Relaxed point defects in PrGaO3 (Pnma)

Each is one defect in a periodic cell, named by the atoms that it adds and removes. Nearby atoms may have rearranged, and its site needn't be the most stable one. Unless it was free, the lattice is the bulk crystal's, which may come from another functional.

One interstitial Ga atom (Ga17O48Pr16, charge +3), loosely relaxed in r2SCAN:
81
Lattice="0 0 10.9549 -5.5052 -7.7566 5.4774 5.5052 -7.7566 5.4774" pbc="T T T"
Pr -0.312 -1.819 2.763
O 1.163 -3.437 3.855
O -1.647 -3.429 4.283
O -0.248 -5.835 4.754
Ga -0.082 -3.65 5.29
Pr -2.661 -5.818 5.416
Pr 3.237 -5.816 5.384
Ga -5.459 -7.755 5.494
O 0.076 -1.897 5.907
Ga 0.431 -5.821 6.413
O 1.59 -7.313 6.461
O 1.588 -4.327 6.462
O -3.888 -7.434 6.697
O -0.974 -7.233 6.936
O -0.972 -4.41 6.927
O 4.335 -7.391 7.04
O -2.542 -9.624 7.807
O 2.671 -9.564 7.783
Ga -2.755 -11.597 8.216
Ga 2.707 -11.567 8.231
Ga -2.771 -7.749 8.235
Ga 2.674 -7.659 8.2
Ga 2.674 -3.977 8.199
Pr -0.135 -9.702 8.267
Pr -0.134 -1.934 8.27
O -2.754 -5.817 8.704
O 2.425 -5.818 8.659
Pr -0.189 -5.816 8.906
O 1.206 -11.304 9.446
O -4.314 -8.049 9.424
O 1.102 -7.977 9.444
O 1.104 -3.659 9.446
O -1.549 -11.358 9.763
O -1.528 -7.955 9.764
O 3.907 -7.984 9.751
O -1.525 -3.677 9.759
O 0.1 -13.575 10.537
Pr -2.944 -9.677 10.867
Pr 2.518 -9.604 10.936
Ga 0.044 -11.638 10.971
Ga 5.478 -7.751 10.962
Pr 2.988 -5.818 11.035
Ga -0.042 -7.866 11.085
O -0.206 -5.818 11.06
Ga -0.042 -3.768 11.085
Pr -2.707 -5.814 11.175
O 0.051 -9.752 11.37
O 0.052 -1.883 11.372
O 1.583 -7.514 12.135
O 1.581 -4.122 12.137
O 1.615 -11.958 12.176
O -3.992 -7.503 12.187
O -1.17 -12.003 12.516
O 4.29 -7.443 12.498
O -1.242 -7.636 12.575
O -1.245 -4 12.571
O -2.836 -9.83 13.257
O 2.965 -9.769 13.28
Pr 0.227 -5.816 13.458
Pr 0.25 -13.575 13.701
Ga 2.73 -11.641 13.716
Pr -0.315 -9.82 13.716
Ga -2.799 -7.826 13.707
Ga 2.75 -7.796 13.692
O -2.843 -5.818 13.996
O 2.645 -5.819 14.051
O 1.166 -8.207 14.807
O 1.191 -11.343 14.904
O -4.303 -8.087 14.919
O -1.598 -11.409 15.226
O -1.651 -8.215 15.235
O 3.953 -8.035 15.245
O -0.016 -13.575 16.078
Ga -0.086 -7.981 16.237
Pr 2.558 -9.719 16.347
Ga -0.028 -11.64 16.439
Pr -2.985 -9.789 16.416
O 0.073 -9.736 16.859
O 1.51 -11.887 17.669
O -1.219 -11.949 17.971
Pr 0.184 -13.573 19.095

One interstitial Ga atom (Ga17O48Pr16, charge +1), loosely relaxed in r2SCAN:
81
Lattice="0 0 10.9549 -5.5052 -7.7566 5.4774 5.5052 -7.7566 5.4774" pbc="T T T"
Pr -0.171 -1.88 2.792
O 1.209 -3.501 3.931
O -1.519 -3.586 4.253
O 0.101 -5.818 5.011
Pr -2.217 -5.817 5.342
Pr 2.935 -5.817 5.514
Ga 0.071 -3.844 5.462
Ga 0.014 -0.041 5.578
O 0.084 -1.93 5.853
O -3.728 -7.484 6.385
O 1.586 -7.468 6.644
O 1.583 -4.168 6.648
O -1.109 -7.472 6.989
O 4.31 -7.452 7.006
O -1.11 -4.162 6.987
O 2.891 -9.683 7.835
O -2.762 -9.622 7.797
Ga -2.78 -11.582 8.239
Ga 2.761 -11.606 8.206
Pr -0.277 -9.654 8.23
Ga 2.674 -7.797 8.194
Ga -2.783 -7.688 8.187
Pr 0.128 -5.817 8.213
Ga -2.782 -3.946 8.187
Ga 2.675 -3.838 8.194
Pr -0.277 -1.981 8.23
O -2.522 -5.818 8.583
O 2.55 -5.818 8.646
O 1.141 -11.284 9.325
O 1.181 -8.112 9.413
O -4.349 -7.92 9.398
O 1.183 -3.524 9.416
O -1.562 -8.075 9.746
O -1.56 -3.56 9.743
O -1.602 -11.277 9.769
O 3.943 -7.948 9.787
O -0.057 -13.574 10.522
O -0.041 -5.818 10.59
Ga -0.05 -11.535 10.865
Pr 2.558 -9.706 10.878
Pr -2.94 -9.649 10.933
Ga -0.014 -7.77 10.948
Ga -0.015 -3.865 10.948
Ga -0.05 -0.099 10.864
Pr -2.557 -5.817 10.974
Pr 2.857 -5.817 11.188
O 0.095 -9.695 11.384
O 0.094 -1.939 11.383
O 1.776 -11.908 11.865
O -3.886 -7.513 12.134
O 1.54 -7.484 12.167
O 1.537 -4.15 12.171
Ga 0.865 -13.574 12.289
O -1.197 -11.94 12.481
O -1.196 -7.453 12.476
O -1.199 -4.182 12.472
O 4.292 -7.56 12.574
O 2.745 -9.769 13.274
O -2.615 -9.708 13.312
Pr 0.191 -5.817 13.574
Pr -0.171 -9.755 13.748
Ga -2.744 -7.785 13.683
Ga 2.726 -7.809 13.716
O -2.813 -5.818 14.04
O 2.67 -5.817 14.049
Pr -0.599 -13.574 14.342
O -4.366 -8.106 14.8
O 1.159 -11.471 14.878
O 1.207 -8.133 14.882
O 3.9 -8.113 15.25
O -1.522 -8.05 15.211
O -1.558 -11.44 15.26
Pr -2.947 -9.687 16.356
Pr 2.566 -9.742 16.411
Ga 0.071 -7.791 16.416
O -0.052 -13.574 16.546
Ga 0.014 -11.593 16.531
O 0.085 -9.704 16.808
O 1.617 -11.878 17.614
O -1.217 -11.83 18.047
Pr 0.246 -13.573 19.059

One interstitial Ga atom (Ga17O48Pr16, charge +2, atomic moments summing to 0.9 μB), loosely relaxed in r2SCAN:
81
Lattice="0 0 10.9549 -5.5052 -7.7566 5.4774 5.5052 -7.7566 5.4774" pbc="T T T"
Pr -0.301 -1.871 2.755
O 1.133 -3.493 3.856
O -1.638 -3.486 4.288
O -0.123 -5.819 4.97
Ga -0.09 -3.722 5.35
Pr 3.281 -5.819 5.363
Pr -2.602 -5.818 5.479
O 0.072 -1.915 5.899
O 1.69 -7.436 6.422
O 1.689 -4.202 6.424
Ga 0.748 -5.819 6.626
O -3.912 -7.454 6.665
O -1.113 -7.383 6.996
O 4.368 -7.432 7.011
O -1.113 -4.255 6.994
O -2.599 -9.667 7.828
O 2.709 -9.606 7.781
Ga -2.76 -11.607 8.211
Ga 2.701 -11.577 8.235
Ga -2.815 -7.789 8.206
Ga 2.695 -7.691 8.196
Ga 2.695 -3.946 8.195
Pr -0.172 -9.665 8.264
Pr -0.172 -1.972 8.265
O 2.686 -5.819 8.578
O -2.889 -5.818 8.673
Pr -0.508 -5.819 8.862
O 1.194 -11.269 9.422
O -4.337 -8.086 9.411
O 1.12 -7.958 9.415
O 1.122 -3.679 9.416
O -1.542 -11.359 9.748
O 3.911 -8.04 9.743
O -1.571 -7.938 9.784
O -1.568 -3.697 9.78
O 0.102 -13.575 10.508
Pr -2.962 -9.697 10.867
Pr 2.528 -9.625 10.933
Ga 5.469 -7.756 10.949
Ga 0.059 -11.609 10.954
Pr 2.929 -5.818 10.977
Ga -0.018 -7.818 11.064
O -0.089 -5.818 11.059
Ga -0.018 -3.818 11.063
Pr -2.678 -5.818 11.199
O 0.051 -9.708 11.35
O 0.052 -1.928 11.351
O 1.591 -11.94 12.145
O 1.59 -7.515 12.143
O 1.587 -4.122 12.146
O -3.993 -7.485 12.176
O -1.138 -11.961 12.487
O 4.283 -7.446 12.48
O -1.241 -7.572 12.571
O -1.244 -4.064 12.567
O -2.796 -9.786 13.259
O 2.906 -9.726 13.304
Pr 0.228 -5.819 13.556
Pr 0.175 -13.575 13.7
Ga 2.691 -11.604 13.683
Pr -0.301 -9.765 13.709
Ga -2.804 -7.816 13.712
Ga 2.745 -7.787 13.689
O -2.85 -5.818 14.034
O 2.661 -5.819 14.054
O 1.131 -8.143 14.808
O 1.17 -11.308 14.89
O -4.313 -8.123 14.896
O -1.592 -11.354 15.218
O -1.641 -8.149 15.245
O 3.961 -8.035 15.228
O -0.06 -13.575 16.059
Pr 2.543 -9.697 16.344
Ga -0.09 -7.914 16.304
Ga -0.036 -11.637 16.426
Pr -2.977 -9.767 16.41
Ga -5.446 -7.784 16.432
O 0.071 -9.721 16.852
O 1.509 -11.908 17.657
O -1.224 -11.947 17.954
Pr 0.169 -13.575 19.06

O in place of one Pr atom (Ga16O49Pr15, charge +1, atomic moments summing to 1.7 μB), loosely relaxed in r2SCAN:
80
Lattice="0 0 10.9549 -5.5052 -7.7566 5.4774 5.5052 -7.7566 5.4774" pbc="T T T"
Ga -2.733 -3.857 2.723
Pr -0.155 -1.943 2.831
O 1.222 -3.607 3.961
O -1.536 -3.547 4.254
O -0.005 -5.817 5.071
Pr 2.775 -5.817 5.338
Ga 0.007 -0.041 5.427
Ga 0.011 -7.762 5.487
Pr -2.515 -5.817 5.547
Ga 0.011 -3.872 5.487
O 0.085 -1.943 5.879
O -3.836 -7.557 6.517
O 1.634 -7.443 6.689
O 1.634 -4.191 6.691
O -1.16 -7.488 7.008
O -1.162 -4.147 7.006
O 4.403 -6.948 7.15
O -2.697 -9.709 7.836
O 2.944 -9.591 7.778
Pr -0.28 -9.675 8.228
Ga -2.862 -7.693 8.194
Pr 0.038 -5.816 8.215
Pr -0.279 -1.961 8.227
Ga 2.625 -7.724 8.343
Ga 2.626 -3.911 8.343
O -2.604 -5.818 8.563
O 2.448 -5.818 8.771
O 1.202 -11.267 9.313
O 1.14 -8.175 9.46
O -4.264 -8.129 9.451
O 1.142 -3.46 9.461
O -1.562 -8.067 9.738
O -1.561 -3.568 9.736
O -1.568 -11.412 9.823
O 3.929 -8.04 9.763
O -0.033 -13.573 10.443
O -0.096 -5.817 10.596
Ga 0.12 -11.688 10.85
Pr -2.923 -9.689 10.903
Pr 2.542 -9.716 10.933
Pr -2.574 -5.817 10.923
Ga -0.047 -7.789 10.96
Ga -0.047 -3.845 10.959
Pr 2.922 -5.818 11.069
O -0.037 -9.806 11.405
O -0.037 -1.829 11.404
O 1.668 -11.834 11.998
O 1.515 -7.506 12.14
O -3.939 -7.438 12.129
O 1.513 -4.128 12.143
O -1.219 -7.463 12.486
O 4.312 -7.448 12.479
O -1.222 -4.172 12.483
O -1.1 -12.448 12.63
O -0.515 -13.577 13.158
O -2.561 -9.8 13.254
O 2.808 -9.68 13.315
Pr 0.132 -5.817 13.617
Ga 2.644 -11.7 13.672
Ga -2.732 -7.777 13.678
Ga 2.731 -7.764 13.673
Ga 2.732 -3.869 13.673
Pr -0.156 -9.692 13.786
O 2.622 -5.817 13.951
O -2.805 -5.817 14.117
O -4.305 -8.124 14.787
O 1.244 -11.264 14.931
O 1.221 -8.026 14.914
O -1.575 -11.35 15.239
O -1.537 -8.087 15.212
O 3.936 -7.978 15.301
O -0.036 -13.574 16.165
Ga -5.386 -7.702 16.326
Ga 0.006 -11.593 16.383
Pr -2.964 -9.674 16.409
Pr 2.584 -9.7 16.38
O 0.086 -9.69 16.833
O 1.563 -11.953 17.609
O -1.195 -11.941 17.956
Pr 0.255 -13.573 19.063

O in place of one Pr atom (Ga16O49Pr15, charge -1), loosely relaxed in r2SCAN:
80
Lattice="0 0 10.9549 -5.5052 -7.7566 5.4774 5.5052 -7.7566 5.4774" pbc="T T T"
Pr -0.166 -1.911 2.841
O 1.196 -3.597 3.928
O -1.555 -3.527 4.269
O -0.052 -5.817 5.035
Ga -5.425 -7.672 5.425
Pr 2.837 -5.817 5.364
Ga 0.009 -7.76 5.479
Pr -2.541 -5.816 5.525
Ga 0.009 -3.874 5.479
O 0.089 -1.938 5.86
O -3.833 -7.549 6.512
O 1.606 -7.43 6.669
O 1.605 -4.205 6.671
O -1.166 -7.48 7.006
O -1.168 -4.154 7.004
O 4.342 -7.015 7.081
O -2.714 -9.681 7.837
O 2.949 -9.579 7.777
Ga -2.765 -11.613 8.201
Ga 2.774 -11.6 8.212
Pr -0.276 -9.692 8.219
Ga -2.871 -7.68 8.191
Pr 0.059 -5.816 8.218
Pr -0.276 -1.945 8.219
Ga 2.681 -7.689 8.304
Ga 2.681 -3.946 8.304
O -2.601 -5.818 8.581
O 2.423 -5.818 8.781
O 1.191 -11.26 9.337
O 1.148 -8.162 9.433
O 1.15 -3.472 9.435
O -4.26 -8.117 9.458
O -1.559 -8.075 9.741
O -1.557 -3.559 9.739
O -1.593 -11.375 9.836
O 3.92 -8.037 9.788
O -0.047 -13.574 10.383
O -0.136 -5.817 10.589
Ga 0.08 -11.719 10.903
Pr -2.942 -9.678 10.91
Pr 2.524 -9.703 10.927
Pr -2.599 -5.816 10.931
Ga -0.033 -7.788 10.956
Ga -0.032 -3.847 10.956
Pr 3.023 -5.816 11.058
O -0.002 -9.789 11.42
O -0.002 -1.844 11.42
O 1.67 -11.842 11.993
O -3.886 -7.5 12.141
O 1.552 -7.482 12.112
O 1.549 -4.153 12.115
O -1.189 -7.474 12.505
O 4.325 -7.526 12.547
O -1.192 -4.161 12.501
O -1.163 -12.376 12.558
O -0.538 -13.573 13.14
O -2.556 -9.812 13.254
O 2.79 -9.71 13.314
Pr 0.166 -5.816 13.591
Ga 2.634 -11.711 13.669
Ga -2.731 -7.791 13.69
Ga 2.74 -7.778 13.679
Pr -0.166 -9.725 13.796
O 2.639 -5.817 13.979
O -2.809 -5.818 14.107
O -4.316 -8.131 14.812
O 1.247 -11.275 14.939
O 1.194 -8.037 14.88
O -1.557 -8.108 15.226
O -1.583 -11.353 15.263
O 3.911 -8.015 15.315
O -0.049 -13.574 16.323
Ga 0.015 -15.483 16.373
Ga 0.015 -11.665 16.374
Pr -2.982 -9.69 16.404
Pr 2.564 -9.713 16.388
O 0.089 -9.695 16.815
O 1.616 -11.891 17.621
O -1.183 -11.864 18.022
Pr 0.271 -13.573 18.985

O in place of one Pr atom (Ga16O49Pr15, charge -3), loosely relaxed in r2SCAN:
80
Lattice="0 0 10.9549 -5.5052 -7.7566 5.4774 5.5052 -7.7566 5.4774" pbc="T T T"
Pr -0.199 -1.88 2.791
O 1.199 -3.589 3.917
O -1.533 -3.547 4.283
O -0.097 -5.829 5.044
Pr 2.949 -5.906 5.522
Ga 0.023 -3.89 5.482
Pr -2.552 -5.852 5.571
O 0.125 -1.956 5.899
O -3.876 -7.573 6.576
O 1.496 -7.43 6.708
O 1.605 -4.231 6.666
O 4.133 -7.643 6.883
O -1.209 -7.499 7.001
O -1.142 -4.172 7.034
O -2.7 -9.703 7.777
O 2.832 -9.719 7.858
Pr -0.239 -9.695 8.221
Ga -2.859 -7.728 8.216
Pr 0.068 -5.862 8.205
Ga 2.745 -7.725 8.252
Ga 2.667 -4.004 8.347
Pr -0.233 -1.948 8.255
O -2.619 -5.829 8.583
O 2.366 -5.906 8.85
O 1.195 -11.325 9.323
O 1.176 -8.169 9.409
O 1.13 -3.552 9.428
O -4.223 -8.189 9.491
O -1.524 -11.297 9.7
O -1.559 -8.101 9.75
O 3.967 -8.07 9.772
O -1.575 -3.561 9.766
O -0.096 -13.58 10.475
O -0.173 -5.843 10.578
Ga 0.149 -11.699 10.855
Pr 2.561 -9.694 10.898
Ga -5.453 -7.754 10.906
Ga 0.007 -7.771 10.95
Pr -2.621 -5.843 10.932
Ga 0.008 -15.464 11.019
Pr -2.887 -9.77 10.978
Pr 3.087 -5.829 11.048
Ga -0.022 -3.906 10.964
O 0.156 -9.645 11.369
O 0.062 -1.972 11.374
O 1.734 -11.841 11.974
O 1.589 -7.401 12.137
O 1.582 -4.23 12.122
O -3.89 -7.489 12.17
O -1.035 -11.438 12.267
O -1.172 -7.482 12.539
O 4.349 -7.511 12.504
O -1.167 -4.212 12.524
O -1.403 -12.697 12.916
O 2.822 -9.702 13.267
O -2.711 -9.747 13.369
Pr 0.233 -5.822 13.627
Ga 2.658 -11.689 13.678
Ga -2.745 -7.785 13.719
Ga 2.77 -7.777 13.679
Ga -2.713 -3.897 13.697
Pr -0.192 -9.704 13.767
O -2.829 -5.835 14.15
O 2.725 -5.819 14.059
O 1.259 -11.226 14.924
O -4.335 -8.08 14.885
O 1.223 -8.022 14.895
O -1.549 -8.114 15.247
O 3.967 -8.092 15.195
O -1.584 -11.335 15.294
O 0.011 -13.59 16.251
Ga 0.051 -11.669 16.365
Pr -3.001 -9.699 16.382
Pr 2.621 -9.668 16.446
Ga 0.003 -7.773 16.432
O 0.132 -9.704 16.82
O 1.628 -11.943 17.618
O -1.145 -11.903 17.987
Pr 0.241 -13.59 19.04
Ga -2.734 -11.625 19.162

O in place of one Pr atom (Ga16O49Pr15, charge -5), loosely relaxed in r2SCAN:
80
Lattice="0 0 10.9549 -5.5052 -7.7566 5.4774 5.5052 -7.7566 5.4774" pbc="T T T"
Ga -2.731 -3.907 2.76
Pr -0.248 -1.925 2.754
O 1.224 -3.644 3.919
O -1.53 -3.563 4.3
O -0.124 -5.818 5.021
Ga 0.024 -7.74 5.478
Pr 2.963 -5.812 5.49
Ga 0.024 -3.895 5.48
Pr -2.585 -5.817 5.595
O 0.159 -1.96 5.882
O -3.858 -7.564 6.556
O 1.548 -7.365 6.703
O 1.541 -4.268 6.711
O 4.154 -8.09 6.797
O -1.189 -7.469 7.007
O -1.191 -4.167 7.005
O 3.846 -5.813 7.595
O -2.653 -9.699 7.714
O 2.74 -9.788 7.961
Ga -2.726 -11.581 8.192
Pr -0.171 -9.687 8.248
Ga -2.849 -7.757 8.2
Ga 2.935 -7.366 8.224
Pr 0.054 -5.819 8.222
Ga 2.928 -4.261 8.226
Pr -0.171 -1.947 8.248
O -2.63 -5.818 8.562
O 2.133 -5.818 9.188
O 1.148 -11.402 9.406
O -4.243 -8.214 9.439
O 1.162 -8.129 9.381
O 1.167 -3.505 9.385
O -1.535 -11.285 9.687
O -1.582 -8.105 9.758
O 3.977 -8.024 9.759
O -1.577 -3.53 9.755
O -0.124 -13.574 10.532
O -0.266 -5.818 10.598
Pr 2.522 -9.668 10.795
Ga -5.422 -7.744 10.879
Ga 0.025 -7.733 10.912
Pr -2.651 -5.816 10.905
Ga 0.025 -3.903 10.913
Ga 0.014 -15.487 11.015
Ga 0.015 -11.66 11.015
Pr -2.864 -9.764 11.058
Pr 3.148 -5.819 11.17
O 0.19 -9.613 11.335
O 0.188 -2.023 11.335
O 1.644 -11.826 12.039
O -3.876 -7.451 12.143
O 1.6 -7.394 12.119
O 1.597 -4.241 12.124
O -1.358 -11.299 12.266
O -1.146 -7.47 12.532
O 4.406 -7.52 12.502
O -1.149 -4.169 12.527
O 2.855 -9.691 13.191
O -2.768 -9.606 13.436
Pr 0.267 -5.819 13.603
Ga 2.658 -11.634 13.678
Pr -0.248 -9.712 13.708
Ga 2.779 -7.81 13.669
Ga -2.732 -7.73 13.715
O 2.805 -5.818 13.952
O -2.823 -5.818 14.153
O 1.267 -11.177 14.922
O -4.361 -7.99 14.879
O 1.22 -7.991 14.866
O -1.524 -11.364 15.234
O 3.966 -8.105 15.17
O -1.533 -8.074 15.257
O 0.065 -13.574 16.232
Pr -2.983 -9.721 16.274
Ga 0.083 -11.646 16.356
Pr 2.644 -9.626 16.539
O 0.162 -9.673 16.837
O 1.625 -11.942 17.625
O -1.102 -11.869 17.974
Pr 0.236 -13.574 19.1

O in place of one Pr atom (Ga16O49Pr15, charge -2, atomic moments summing to 0.9 μB), loosely relaxed in r2SCAN:
80
Lattice="0 0 10.9549 -5.5052 -7.7566 5.4774 5.5052 -7.7566 5.4774" pbc="T T T"
Pr -0.22 -1.876 2.787
O 1.191 -3.581 3.918
O -1.538 -3.558 4.273
O -0.067 -5.818 5.054
Ga -0.005 -7.764 5.487
Pr 2.934 -5.955 5.469
Pr -2.544 -5.846 5.546
Ga 0.027 -3.88 5.479
O 0.111 -1.953 5.892
O -3.867 -7.568 6.563
O 1.489 -7.441 6.723
O 1.709 -4.23 6.656
O 4.145 -7.638 6.884
O -1.216 -7.492 6.996
O -1.119 -4.167 7.027
O -2.695 -9.702 7.825
O 2.823 -9.71 7.855
Ga -2.737 -11.63 8.228
Pr -0.24 -9.673 8.212
Ga -2.87 -7.705 8.21
Ga 2.743 -7.726 8.243
Pr 0.054 -5.861 8.214
Pr -0.28 -1.941 8.258
Ga 2.62 -3.925 8.36
O -2.62 -5.817 8.576
O 2.398 -5.85 8.782
O 1.176 -11.309 9.298
O 1.179 -8.141 9.429
O 1.117 -3.511 9.428
O -4.244 -8.161 9.477
O -1.552 -8.073 9.743
O -1.555 -11.34 9.806
O 3.95 -8.059 9.767
O -1.583 -3.564 9.766
O -0.092 -13.583 10.472
O -0.147 -5.829 10.582
Ga 0.133 -11.68 10.82
Pr -2.932 -9.709 10.913
Pr 2.543 -9.701 10.889
Ga -5.475 -7.739 10.898
Pr -2.6 -5.829 10.942
Ga 0.014 -15.474 11.003
Ga -0.009 -7.785 10.958
Pr 3.052 -5.825 11.032
Ga -0.026 -3.886 10.968
O 0.086 -9.705 11.393
O 0.061 -1.958 11.386
O 1.739 -11.843 11.953
O 1.564 -7.426 12.144
O 1.579 -4.21 12.127
O -3.898 -7.486 12.153
O -0.787 -11.699 12.54
O -1.178 -7.463 12.53
O 4.326 -7.517 12.498
O -1.179 -4.201 12.516
O -1.215 -12.908 12.957
O -2.608 -9.779 13.284
O 2.786 -9.702 13.268
Pr 0.223 -5.807 13.616
Ga 2.644 -11.687 13.673
Ga -2.749 -7.794 13.699
Ga 2.758 -7.774 13.673
Ga -2.727 -3.891 13.688
Pr -0.157 -9.656 13.801
O 2.703 -5.82 14.047
O -2.827 -5.833 14.134
O 1.253 -11.228 14.93
O -4.319 -8.107 14.86
O 1.236 -8.002 14.926
O -1.549 -8.094 15.233
O 3.958 -8.088 15.196
O -1.602 -11.342 15.262
O -0.025 -13.58 16.266
Ga 0.032 -11.667 16.362
Pr -2.995 -9.686 16.416
Pr 2.61 -9.682 16.442
O 0.101 -9.704 16.807
O 1.616 -11.941 17.605
O -1.164 -11.885 18.006
Pr 0.239 -13.594 19.023

O in place of one Pr atom (Ga16O49Pr15, charge -4, atomic moments summing to 0.9 μB), loosely relaxed in r2SCAN:
80
Lattice="0 0 10.9549 -5.5052 -7.7566 5.4774 5.5052 -7.7566 5.4774" pbc="T T T"
Ga -2.743 -3.891 2.763
Pr -0.205 -1.881 2.769
O 1.196 -3.596 3.918
O -1.529 -3.531 4.27
O -0.151 -5.821 5.035
Ga -0.007 -7.759 5.479
Ga 0.019 -3.898 5.474
Pr 3.027 -5.897 5.561
Pr -2.613 -5.831 5.588
O 0.143 -1.965 5.913
O -3.875 -7.576 6.58
O 1.504 -7.418 6.687
O 1.569 -4.306 6.699
O 4.112 -7.789 6.847
O -1.208 -7.471 7.017
O -1.187 -4.166 7.004
O -2.687 -9.705 7.74
O 2.774 -9.729 7.868
Ga -2.734 -11.612 8.201
Pr -0.225 -9.703 8.234
Ga -2.843 -7.74 8.219
Pr 0.083 -5.818 8.192
Ga 2.931 -4.177 8.198
Ga 2.725 -7.744 8.261
Pr -0.156 -1.966 8.267
O -2.631 -5.821 8.596
O 2.333 -5.933 8.877
O 1.18 -11.34 9.394
O 1.167 -8.157 9.396
O 1.185 -3.595 9.421
O -4.245 -8.193 9.459
O -1.514 -11.277 9.664
O -1.567 -8.114 9.772
O 3.969 -8.085 9.766
O -1.559 -3.555 9.762
O -0.065 -13.557 10.493
O -0.172 -5.84 10.572
Pr 2.575 -9.703 10.914
Ga 0.021 -7.751 10.941
Ga -5.444 -7.738 10.892
Pr -2.6 -5.827 10.941
Ga 0.008 -3.91 10.944
Ga 0.018 -15.464 11.014
Ga 0.041 -11.651 10.98
Pr -2.897 -9.77 11.019
Pr 3.086 -5.82 11.048
O 0.1 -1.986 11.343
O 0.233 -9.605 11.37
O 1.652 -11.822 12.047
O 1.603 -7.378 12.137
O 1.58 -4.241 12.141
O -1.349 -11.252 12.217
O -3.903 -7.437 12.155
O -1.171 -7.46 12.528
O 4.357 -7.49 12.49
O -1.178 -4.202 12.514
O -1.208 -13.173 12.998
O 2.868 -9.69 13.269
O -2.811 -9.638 13.422
Pr 0.25 -5.818 13.638
Ga 2.664 -11.665 13.697
Pr -0.237 -9.714 13.74
Ga 2.788 -7.772 13.675
Ga -2.763 -7.744 13.722
O 2.757 -5.81 14.068
O -2.834 -5.82 14.154
O 1.271 -11.186 14.936
O -4.354 -8.025 14.903
O 1.212 -8.015 14.875
O -1.546 -11.348 15.228
O -1.547 -8.096 15.249
O 3.977 -8.077 15.188
O 0 -13.578 16.223
Pr -2.987 -9.726 16.315
Ga 0.061 -11.663 16.356
Pr 2.621 -9.633 16.442
O 0.119 -9.697 16.827
O 1.61 -11.946 17.633
O -1.156 -11.901 17.953
Pr 0.218 -13.565 19.067

O in place of one Ga atom (Ga15O49Pr16, charge +1, atomic moments summing to 1.8 μB), loosely relaxed in r2SCAN:
80
Lattice="0 0 10.9549 -5.5052 -7.7566 5.4774 5.5052 -7.7566 5.4774" pbc="T T T"
Pr -0.198 -1.898 2.696
Ga -2.751 -3.904 2.766
O 1.188 -3.538 3.931
O -1.561 -3.569 4.274
O -0.017 -5.809 5.102
Ga 0.034 -7.769 5.496
Pr -2.516 -5.873 5.546
Ga -0.017 -3.848 5.457
Pr 2.828 -5.779 5.57
O 0.043 -1.918 5.897
O 1.556 -7.456 6.701
O -3.842 -7.434 6.721
O 1.537 -4.13 6.688
O -1.126 -7.473 7.046
O -1.219 -4.162 6.996
O 4.221 -7.382 7.197
O -2.656 -9.716 7.832
O 2.8 -9.725 7.841
Ga -2.738 -11.641 8.225
Pr -0.206 -9.716 8.217
Ga -2.713 -7.762 8.219
Pr 0.165 -5.792 8.162
Ga 2.653 -7.8 8.284
Pr -0.21 -1.992 8.258
O -2.751 -5.804 8.617
O 2.659 -5.816 8.591
O 1.13 -11.391 9.445
O -4.331 -8.055 9.394
O 1.161 -8.125 9.436
O 1.202 -3.59 9.394
O -1.566 -3.587 9.728
O -1.554 -11.336 9.817
O -1.562 -8.084 9.782
O 3.901 -8.054 9.793
O -0.256 -13.823 10.407
O -0.077 -5.814 10.512
Pr -3.01 -9.666 10.874
Pr 2.593 -9.709 10.918
Ga 5.484 -7.752 10.933
Ga -0.028 -11.46 11.018
Ga -0.002 -7.741 10.96
Pr -2.53 -5.809 10.969
Pr 2.956 -5.757 10.962
Ga 0 -3.912 10.959
O 0.003 -2.067 11.361
O 0.135 -9.639 11.469
O 1.534 -11.993 12.113
O -3.924 -7.42 12.09
O 1.552 -7.365 12.117
O 1.563 -4.209 12.172
O -1.177 -12.015 12.473
O -1.162 -7.383 12.503
O 4.307 -7.43 12.524
O -1.23 -4.236 12.495
O -2.618 -9.68 13.236
O 2.854 -9.646 13.323
Pr 0.293 -13.623 13.612
Ga -2.671 -7.722 13.63
Ga 2.694 -7.689 13.593
Ga -2.734 -11.602 13.699
Ga 2.742 -11.631 13.682
Pr 0.189 -5.765 13.668
Pr -0.195 -9.669 13.842
O -2.844 -5.823 14.133
O 2.658 -5.809 14.138
O -4.234 -8.169 14.676
O 1.203 -11.344 14.87
O 1.305 -8.073 14.928
O -1.524 -8.05 15.245
O -1.584 -11.27 15.254
O 3.993 -7.98 15.33
O -0.088 -13.564 16.014
O 5.171 -7.48 16.036
Ga -0.021 -11.625 16.404
Pr 2.597 -9.762 16.439
Pr -3.137 -9.584 16.41
O 0.151 -9.708 16.816
O 1.568 -11.941 17.616
O -1.175 -11.951 17.987
Pr 0.259 -13.574 18.999
